Relaxed structures: P42/mnm RuO2(110) on P4/mmm TiAl(001)

2 cells of RuO2(110) on 5 of TiAl(001), with [1-10] along [120]; the film is strained by +0.9% and −0.7% in the plane and −0.1% along its normal. The learned potential PET-MAD placed the film on the substrate, for up to three pairs of terminations. DFT then relaxed up to 6 Å on each side of the interface, with the rest of the substrate held and the rest of the film rigid, and the same atoms of each slab alone.

The strained slab of P42/mnm RuO2(110) alone (32 O and 16 Ru atoms), relaxed in r2SCAN+rVV10:
48
Lattice="2.8062 5.6124 0 -5.6124 2.8062 0 0 0 25.6" pbc="T T F"
O -0.643 2.104 6.908
O -3.449 3.508 6.909
Ru -2.046 2.807 7.978
Ru -4.852 4.21 7.978
O -1.175 4.547 8.044
O -3.981 5.95 8.045
O -0.109 6.677 8.046
O -2.916 8.08 8.046
Ru 0.761 4.911 8.18
Ru -2.045 6.314 8.18
O -0.644 2.103 9.275
O -3.45 3.506 9.275
O 0.76 4.91 10.039
O -2.046 6.313 10.039
O -2.588 1.723 11.214
Ru -0.644 2.103 11.202
O -5.394 3.126 11.213
Ru -3.45 3.506 11.201
O -1.506 3.886 11.215
O -4.312 5.289 11.215
Ru -0.643 5.611 11.243
Ru -3.45 7.014 11.243
O 0.76 4.909 12.449
O -2.046 6.312 12.449
O -0.644 2.102 13.154
O -3.45 3.505 13.154
Ru -2.046 2.805 14.367
Ru -4.852 4.208 14.367
O -1.182 4.532 14.381
Ru 0.761 4.91 14.396
O -3.988 5.935 14.381
Ru -2.045 6.313 14.396
O -0.103 6.69 14.382
O -2.909 8.093 14.382
O -0.644 2.104 15.572
O -3.45 3.507 15.572
O 0.762 4.911 16.332
O -2.044 6.314 16.332
Ru -0.639 2.103 17.443
Ru -3.445 3.506 17.443
O -2.574 1.744 17.581
O -5.38 3.147 17.581
O -1.509 3.868 17.583
O -4.316 5.271 17.583
Ru -0.644 5.614 17.616
Ru -3.45 7.018 17.616
O 0.758 4.915 18.703
O -2.048 6.318 18.703
